Relaxed structures from a DFT study of these cases:
- the reaction HexSH → C6H13S* + H* (by S-H scission, opening one of the surface's Si-O bonds; HexSH = hexanethiol) on methylated amorphous SiO2 (a model of SiOCH), with 2.8 Si-CH3 and 1.4 OH per nm²
- the reaction OH* + HexSH → C6H13S* + H2O (HexSH = hexanethiol) on methylated amorphous SiO2 (a model of SiOCH), with 2.8 Si-CH3 and 1.4 OH per nm²
- hexanethiol adsorbed on methylated amorphous SiO2 (a model of SiOCH), with 2.8 Si-CH3 and 1.4 OH per nm²

They can include metastable forms and reference structures, such as a clean host or a free molecule. Learned potentials proposed many of the starting structures, and made any amorphous part.

A slab (C4H20O56Si29), relaxed in r2SCAN+rVV10 with the first 34 atoms held:
109
Lattice="12.0481 0 0 -0.1842 12.0409 0 0 0 32.5" pbc="T T F"
H 6.495 8.504 6
H 1.397 2.37 6.221
H 5.891 4.253 6.189
H 11.44 11.547 6.236
O 0.269 11.59 6.618
O 0.771 2.226 6.933
O 8.161 3.645 7.092
H 10.634 4.226 7.212
Si 6.606 3.958 7.436
Si 6.571 8.685 7.449
Si 0.771 0.764 7.654
O 7.192 10.182 7.744
H 2.94 4.14 7.884
Si 9.444 3.98 8.027
O 5.941 2.668 8.148
O 7.549 7.546 8.092
O 5.076 8.57 8.086
O 2.237 0.405 8.21
O 6.488 5.182 8.481
O 9.145 0.083 8.704
O 11.695 0.874 8.784
O 9.067 5.368 8.81
O 3.884 10.753 8.875
O 9.703 2.679 8.951
Si 7.654 6.183 8.968
Si 7.948 10.878 9
Si 3.326 0.06 9.346
Si 10.2 1.178 9.301
Si 4.285 9.267 9.312
O 8.806 9.659 9.647
O 2.968 8.441 9.835
O 6.863 11.426 10.101
O 5.329 9.28 10.562
O 2.308 11.819 10.685
Si 3.013 4.297 9.331
O 3.008 5.892 9.469
O 4.473 1.164 9.663
Si 5.366 2.515 9.67
O 4.382 3.745 9.99
O 1.8 3.596 10.15
O 7.307 6.466 10.516
Si 2.849 7.024 10.581
O 6.538 2.63 10.807
O 10.325 1.085 10.904
Si 9.202 9.483 11.212
O 1.408 6.793 11.292
O 10.68 10.032 11.478
O 11.728 3.254 11.55
O 4.137 7.031 11.581
Si 1.3 3.314 11.668
O 9.02 7.97 11.72
Si 7.091 11.468 11.715
Si 10.468 2.326 11.934
O 9.043 3.152 11.878
Si 4.969 8.401 11.918
Si 7.576 2.414 12.037
Si 7.675 7.093 11.952
Si 2.009 0.294 12.132
O 7.929 0.849 12.062
O 8.18 10.357 12.097
O 1.971 1.928 12.215
O 0.319 11.832 12.338
O 6.41 7.967 12.517
O 1.689 4.574 12.642
O 5.863 11.262 12.743
Si 1.159 6.12 12.755
Si 11.438 10.602 12.783
O 3.973 9.246 12.866
O 8.003 5.964 13.034
O 0.278 9.351 13.282
O 2.738 11.617 13.263
O 10.763 1.801 13.42
O 11.7 6.124 13.358
O 7.063 2.764 13.535
H 9.211 3.89 13.737
O 1.934 7.168 13.744
O 10.421 11.234 13.898
Si 3.355 10.277 13.957
Si 1.135 8.474 14.347
Si 5.963 11.249 14.41
Si 10.303 0.691 14.507
O 9.166 4.276 14.622
Si 8.5 5.77 14.575
H 7.058 9.12 14.717
H 8.276 10.386 14.72
O 8.76 1.014 14.824
O 6.212 0.733 14.923
Si 7.365 1.87 14.906
Si 11.301 6.477 14.939
O 2.259 9.502 14.88
O 4.531 10.709 14.949
O 9.711 6.804 14.957
C 7.273 10.136 15.052
H 6.229 5.461 15.429
O 0.059 7.853 15.381
C 7.097 6.051 15.725
H 6.812 7.105 15.692
H 11.432 4.161 15.765
O 11.105 0.88 15.899
H 11.957 0.457 16.006
H 0.882 5.065 16.067
C 11.839 5.126 16.064
H 7.247 10.15 16.145
C 7.231 2.772 16.496
H 6.313 3.357 16.55
H 8.082 3.417 16.691
H 7.35 5.809 16.757
H 11.522 5.332 17.089
H 7.183 2.012 17.279

A slab (C10H32O55SSi29), relaxed in r2SCAN+rVV10 with the first 34 atoms held:
127
Lattice="12.0481 0 0 -0.1842 12.0409 0 0 0 32.5" pbc="T T F"
H 6.495 8.504 6
H 1.397 2.37 6.221
H 5.891 4.253 6.189
H 11.44 11.547 6.236
O 0.269 11.59 6.618
O 0.771 2.226 6.933
O 8.161 3.645 7.092
H 10.634 4.226 7.212
Si 6.606 3.958 7.436
Si 6.571 8.685 7.449
Si 0.771 0.764 7.654
O 7.192 10.182 7.744
H 2.94 4.14 7.884
Si 9.444 3.98 8.027
O 5.941 2.668 8.148
O 7.549 7.546 8.092
O 5.076 8.57 8.086
O 2.237 0.405 8.21
O 6.488 5.182 8.481
O 9.145 0.083 8.704
O 11.695 0.874 8.784
O 9.067 5.368 8.81
O 3.884 10.753 8.875
O 9.703 2.679 8.951
Si 7.654 6.183 8.968
Si 7.948 10.878 9
Si 3.326 0.06 9.346
Si 10.2 1.178 9.301
Si 4.285 9.267 9.312
O 8.806 9.659 9.647
O 2.968 8.441 9.835
O 6.863 11.426 10.101
O 5.329 9.28 10.562
O 2.308 11.819 10.685
Si 3.011 4.298 9.331
O 3.005 5.893 9.471
O 4.473 1.165 9.663
Si 5.365 2.517 9.669
O 4.381 3.747 9.989
O 1.8 3.596 10.151
O 7.308 6.465 10.517
Si 2.849 7.024 10.582
O 6.536 2.638 10.806
O 10.325 1.086 10.905
Si 9.208 9.48 11.209
O 1.408 6.797 11.296
O 11.728 3.258 11.546
O 10.695 10.012 11.464
O 4.137 7.032 11.582
Si 1.299 3.313 11.668
O 9.019 7.97 11.721
Si 7.097 11.468 11.713
Si 10.468 2.331 11.931
O 9.043 3.156 11.869
Si 4.97 8.401 11.918
Si 7.577 2.42 12.033
Si 7.675 7.093 11.953
Si 2.007 0.294 12.133
O 7.924 0.854 12.056
O 8.193 10.362 12.093
O 1.969 1.927 12.214
O 0.315 11.83 12.328
O 6.41 7.969 12.518
O 1.687 4.574 12.643
O 5.871 11.253 12.743
Si 1.159 6.12 12.757
Si 11.441 10.596 12.769
O 3.975 9.247 12.866
O 8.004 5.967 13.037
O 0.283 9.355 13.289
O 2.733 11.613 13.263
O 10.763 1.816 13.423
O 11.699 6.131 13.363
O 7.073 2.772 13.534
H 9.219 3.892 13.728
O 1.935 7.165 13.748
O 10.387 11.224 13.852
Si 3.358 10.279 13.956
Si 1.14 8.474 14.349
Si 5.967 11.249 14.409
Si 10.325 0.679 14.494
O 9.191 4.282 14.612
Si 8.509 5.769 14.575
H 8.275 10.375 14.705
O 8.767 0.998 14.79
H 7.047 9.117 14.768
O 6.216 0.738 14.91
Si 7.38 1.865 14.895
Si 11.304 6.481 14.943
O 2.272 9.493 14.885
O 4.534 10.713 14.948
O 9.712 6.81 14.964
C 7.276 10.142 15.065
H 6.251 5.416 15.443
O 0.062 7.859 15.388
C 7.106 6.028 15.73
H 6.796 7.075 15.692
H 11.442 4.169 15.766
H 0.543 10.884 16.027
H 0.886 5.072 16.078
C 11.843 5.134 16.071
S 11.484 0.865 16.241
H 7.269 10.194 16.157
H 10.875 10.509 16.233
C 7.272 2.75 16.496
H 6.337 3.304 16.589
C 11.693 11.131 16.592
H 8.109 3.418 16.671
H 7.37 5.799 16.763
H 2.34 11.969 17.032
H 11.52 5.334 17.095
H 5.047 0.465 17.219
H 7.273 1.978 17.27
H 2.557 10.478 17.926
C 2.346 11.548 18.045
C -0.137 10.909 18.079
H 5.073 10.976 18.061
H 0.092 9.843 18.199
C 4.834 12.034 18.202
H 10.974 11.096 18.61
H 0.897 0.756 18.679
C 0.983 11.736 18.702
C 3.65 0.158 18.847
H 5.805 0.435 18.817
H 3.428 1.223 18.974
H 1.057 11.466 19.76
H 3.476 11.769 19.855

A slab (C10H32O55SSi29), relaxed in r2SCAN+rVV10 with the first 34 atoms held:
127
Lattice="12.0481 0 0 -0.1842 12.0409 0 0 0 32.5" pbc="T T F"
H 6.495 8.504 6
H 1.397 2.37 6.221
H 5.891 4.253 6.189
H 11.44 11.547 6.236
O 0.269 11.59 6.618
O 0.771 2.226 6.933
O 8.161 3.645 7.092
H 10.634 4.226 7.212
Si 6.606 3.958 7.436
Si 6.571 8.685 7.449
Si 0.771 0.764 7.654
O 7.192 10.182 7.744
H 2.94 4.14 7.884
Si 9.444 3.98 8.027
O 5.941 2.668 8.148
O 7.549 7.546 8.092
O 5.076 8.57 8.086
O 2.237 0.405 8.21
O 6.488 5.182 8.481
O 9.145 0.083 8.704
O 11.695 0.874 8.784
O 9.067 5.368 8.81
O 3.884 10.753 8.875
O 9.703 2.679 8.951
Si 7.654 6.183 8.968
Si 7.948 10.878 9
Si 3.326 0.06 9.346
Si 10.2 1.178 9.301
Si 4.285 9.267 9.312
O 8.806 9.659 9.647
O 2.968 8.441 9.835
O 6.863 11.426 10.101
O 5.329 9.28 10.562
O 2.308 11.819 10.685
Si 3.016 4.3 9.331
O 3.012 5.894 9.473
O 4.473 1.164 9.662
Si 5.368 2.514 9.672
O 4.385 3.746 9.99
O 1.802 3.602 10.15
O 7.307 6.462 10.517
Si 2.849 7.025 10.584
O 6.531 2.625 10.821
O 10.33 1.09 10.903
Si 9.206 9.476 11.209
O 1.409 6.796 11.299
O 11.726 3.271 11.538
O 10.689 10.016 11.459
O 4.134 7.036 11.588
Si 1.298 3.32 11.666
O 9.021 7.964 11.718
Si 7.1 11.465 11.715
Si 10.468 2.341 11.92
O 9.04 3.16 11.863
Si 4.97 8.404 11.919
Si 7.584 2.407 12.04
Si 7.674 7.092 11.953
Si 2.003 0.298 12.131
O 7.946 0.844 12.053
O 8.183 10.348 12.095
O 1.961 1.931 12.21
O 0.313 11.831 12.325
O 6.41 7.968 12.516
O 1.687 4.576 12.646
Si 1.16 6.122 12.761
Si 11.443 10.593 12.764
O 5.876 11.272 12.752
O 3.981 9.256 12.869
O 7.998 5.968 13.042
O 0.289 9.346 13.264
O 2.74 11.626 13.255
O 10.763 1.822 13.41
O 11.702 6.132 13.37
O 7.104 2.738 13.555
H 9.215 3.899 13.734
O 1.938 7.169 13.751
O 10.389 11.211 13.854
Si 3.356 10.293 13.952
Si 1.14 8.482 14.339
Si 5.971 11.241 14.418
Si 10.354 0.678 14.479
O 9.193 4.292 14.616
Si 8.509 5.777 14.579
H 7.03 9.089 14.719
H 8.269 10.339 14.723
O 8.8 0.953 14.832
Si 7.417 1.837 14.92
Si 11.302 6.496 14.947
O 2.264 9.509 14.872
O 4.528 10.724 14.95
O 6.249 0.716 14.954
O 9.71 6.823 14.961
C 7.262 10.101 15.056
H 6.241 5.454 15.448
O 0.059 7.879 15.381
C 7.114 6.039 15.744
H 6.83 7.093 15.737
H 11.404 4.201 15.833
S 11.636 0.923 16.125
H 0.879 5.077 16.076
C 11.838 5.165 16.095
H 7.234 10.112 16.149
C 7.321 2.745 16.508
H 6.427 3.366 16.563
H 11.386 10.577 16.557
H 8.198 3.358 16.694
H 7.38 5.775 16.768
H 3.675 8.781 17.018
H 11.549 5.408 17.12
H 9.894 11.369 17.082
C 10.983 11.448 17.075
H 1.416 10.029 17.228
H 7.245 1.991 17.296
H 3.539 11.223 17.573
H 1.54 0.409 17.997
C 3.934 9.154 18.011
H 5.018 9.275 18.046
C 1.7 10.338 18.238
C 3.217 10.467 18.297
C 11.509 11.555 18.5
C 0.982 11.629 18.618
H 3.659 8.389 18.741
H 1.373 9.534 18.91
H 11.242 0.391 18.972
H 11.146 10.677 19.049
H 3.509 10.84 19.286
H 1.239 11.89 19.65

A slab (C4H20O56Si29), relaxed in r2SCAN+rVV10 with the first 34 atoms held:
109
Lattice="12.0481 0 0 -0.1842 12.0409 0 0 0 32.5" pbc="T T F"
H 6.495 8.504 6
H 1.397 2.37 6.221
H 5.891 4.253 6.189
H 11.44 11.547 6.236
O 0.269 11.591 6.618
O 0.771 2.226 6.933
O 8.161 3.645 7.092
H 10.633 4.226 7.212
Si 6.606 3.958 7.436
Si 6.571 8.685 7.449
Si 0.771 0.764 7.654
O 7.192 10.182 7.744
H 2.94 4.14 7.884
Si 9.444 3.98 8.027
O 5.941 2.668 8.148
O 7.549 7.546 8.092
O 5.076 8.57 8.086
O 2.237 0.405 8.21
O 6.488 5.182 8.481
O 9.145 0.083 8.704
O 11.695 0.874 8.784
O 9.067 5.368 8.81
O 3.884 10.753 8.875
O 9.703 2.679 8.951
Si 7.654 6.183 8.968
Si 7.948 10.878 9.001
Si 3.326 0.06 9.347
Si 10.2 1.178 9.301
Si 4.285 9.267 9.312
O 8.806 9.659 9.647
O 2.968 8.441 9.835
O 6.863 11.426 10.101
O 5.329 9.28 10.562
O 2.308 11.819 10.685
Si 3.015 4.297 9.331
O 3.01 5.892 9.47
O 4.472 1.164 9.663
Si 5.367 2.514 9.669
O 4.384 3.745 9.99
O 1.802 3.597 10.152
O 7.305 6.465 10.515
Si 2.849 7.024 10.58
O 6.538 2.626 10.807
O 10.324 1.086 10.904
Si 9.2 9.482 11.213
O 1.408 6.794 11.293
O 11.729 3.256 11.547
O 10.678 10.033 11.478
O 4.134 7.033 11.583
Si 1.3 3.315 11.668
O 9.018 7.969 11.72
Si 7.091 11.468 11.715
Si 10.467 2.329 11.931
O 9.042 3.153 11.874
Si 4.968 8.401 11.918
Si 7.577 2.413 12.037
Si 7.674 7.091 11.951
Si 2.008 0.295 12.132
O 7.931 0.847 12.065
O 8.177 10.354 12.098
O 1.969 1.929 12.218
O 0.317 11.834 12.337
O 6.408 7.965 12.517
O 1.688 4.575 12.644
O 5.86 11.266 12.742
Si 1.158 6.122 12.755
Si 11.435 10.605 12.782
O 3.972 9.248 12.866
O 8.001 5.962 13.032
O 0.273 9.354 13.284
O 2.735 11.62 13.264
O 10.762 1.808 13.419
O 11.7 6.125 13.36
O 7.065 2.763 13.535
O 1.932 7.173 13.742
H 9.216 3.891 13.757
O 10.416 11.24 13.893
Si 3.353 10.279 13.956
Si 1.132 8.478 14.347
Si 5.963 11.247 14.409
Si 10.307 0.697 14.507
O 9.156 4.282 14.639
Si 8.496 5.778 14.576
H 7.09 9.126 14.659
O 8.769 1.025 14.839
H 8.28 10.413 14.764
O 6.219 0.73 14.925
Si 7.366 1.872 14.909
Si 11.297 6.481 14.939
O 2.256 9.507 14.88
O 4.529 10.712 14.948
O 9.707 6.813 14.951
C 7.27 10.129 15.047
H 6.222 5.485 15.428
O 0.058 7.856 15.382
H 11.453 4.162 15.744
C 7.093 6.071 15.722
H 6.816 7.127 15.683
O 11.126 0.877 15.89
H 11.981 0.454 15.982
H 0.868 5.098 16.118
C 11.825 5.133 16.07
H 7.205 10.094 16.138
C 7.207 2.781 16.491
H 6.296 3.379 16.513
H 8.061 3.418 16.703
H 7.344 5.833 16.756
H 11.459 5.318 17.083
H 7.125 2.029 17.279

A slab (C10H34O56SSi29), relaxed in r2SCAN+rVV10 with the first 34 atoms held:
130
Lattice="12.0481 0 0 -0.1842 12.0409 0 0 0 32.5" pbc="T T F"
H 6.495 8.504 6
H 1.397 2.37 6.221
H 5.891 4.253 6.189
H 11.44 11.547 6.236
O 0.269 11.59 6.618
O 0.771 2.226 6.933
O 8.161 3.645 7.092
H 10.634 4.226 7.212
Si 6.606 3.958 7.436
Si 6.571 8.685 7.449
Si 0.771 0.764 7.654
O 7.192 10.182 7.744
H 2.94 4.14 7.884
Si 9.444 3.98 8.027
O 5.941 2.668 8.148
O 7.549 7.546 8.092
O 5.076 8.57 8.086
O 2.237 0.405 8.21
O 6.488 5.182 8.481
O 9.145 0.083 8.704
O 11.695 0.874 8.784
O 9.067 5.368 8.81
O 3.884 10.753 8.875
O 9.703 2.679 8.951
Si 7.654 6.183 8.968
Si 7.948 10.878 9
Si 3.326 0.06 9.346
Si 10.2 1.178 9.301
Si 4.285 9.267 9.312
O 8.806 9.659 9.647
O 2.968 8.441 9.835
O 6.863 11.426 10.101
O 5.329 9.28 10.562
O 2.308 11.819 10.685
Si 3.014 4.295 9.33
O 3.01 5.889 9.466
O 4.474 1.164 9.664
Si 5.368 2.515 9.671
O 4.382 3.744 9.991
O 1.801 3.587 10.145
O 7.307 6.464 10.516
Si 2.845 7.022 10.575
O 6.54 2.636 10.807
O 10.324 1.084 10.904
Si 9.2 9.484 11.214
O 1.397 6.787 11.274
O 11.73 3.248 11.55
O 10.677 10.035 11.481
O 4.13 7.029 11.58
Si 1.3 3.311 11.662
O 9.018 7.97 11.721
Si 7.09 11.47 11.715
Si 10.471 2.319 11.942
O 9.047 3.15 11.885
Si 4.969 8.395 11.914
Si 7.578 2.417 12.039
Si 7.674 7.092 11.953
Si 2.006 0.296 12.131
O 7.927 0.851 12.055
O 8.173 10.353 12.098
O 1.976 1.931 12.224
O 0.317 11.837 12.333
O 6.407 7.964 12.516
O 1.692 4.576 12.629
Si 1.156 6.122 12.742
O 5.861 11.273 12.748
Si 11.435 10.609 12.786
O 3.982 9.246 12.865
O 7.991 5.965 13.039
O 0.283 9.358 13.274
O 2.742 11.62 13.257
O 10.774 1.799 13.427
O 11.707 6.109 13.367
O 7.057 2.765 13.535
H 9.228 3.905 13.74
O 1.934 7.183 13.712
Si 3.357 10.276 13.946
O 10.42 11.235 13.898
Si 1.14 8.482 14.335
Si 5.96 11.259 14.415
Si 10.311 0.69 14.523
O 9.178 4.294 14.624
Si 8.512 5.787 14.575
H 7.021 9.118 14.734
H 8.261 10.365 14.723
O 8.752 0.997 14.793
O 6.207 0.742 14.933
Si 7.375 1.869 14.904
H 3.833 2.183 14.923
H 4.471 4.452 14.87
Si 11.301 6.49 14.939
O 9.717 6.837 14.927
O 2.269 9.501 14.874
O 4.518 10.729 14.949
H 2.74 4.566 14.97
C 7.255 10.132 15.061
H 1.447 2.426 15.355
O 0.075 7.856 15.376
C 3.623 4.252 15.536
H 6.259 5.511 15.492
H 4.212 6.87 15.65
C 3.535 2.749 15.81
H 11.412 4.187 15.819
C 7.148 6.078 15.765
H 6.884 7.138 15.762
O 11.074 0.885 15.919
H 2.912 0.08 15.995
H 11.975 0.546 16.08
C 11.796 5.163 16.111
C 2.129 2.329 16.204
H 0.838 5.115 16.169
H 7.234 10.155 16.154
H 2.58 6.81 16.264
C 7.281 2.782 16.489
H 6.432 3.464 16.517
C 3.62 6.598 16.532
H 4.236 2.469 16.604
H 8.191 3.337 16.698
C 3.76 5.102 16.797
H 7.432 5.812 16.784
S 2.039 0.626 16.856
H 1.733 2.947 17.011
H 11.428 5.395 17.114
H 7.133 2.038 17.276
H 4.733 4.902 17.263
H 3.012 4.8 17.541
H 3.893 8.523 17.495
C 4.025 7.462 17.716
H 5.074 7.3 17.977
H 3.425 7.226 18.598
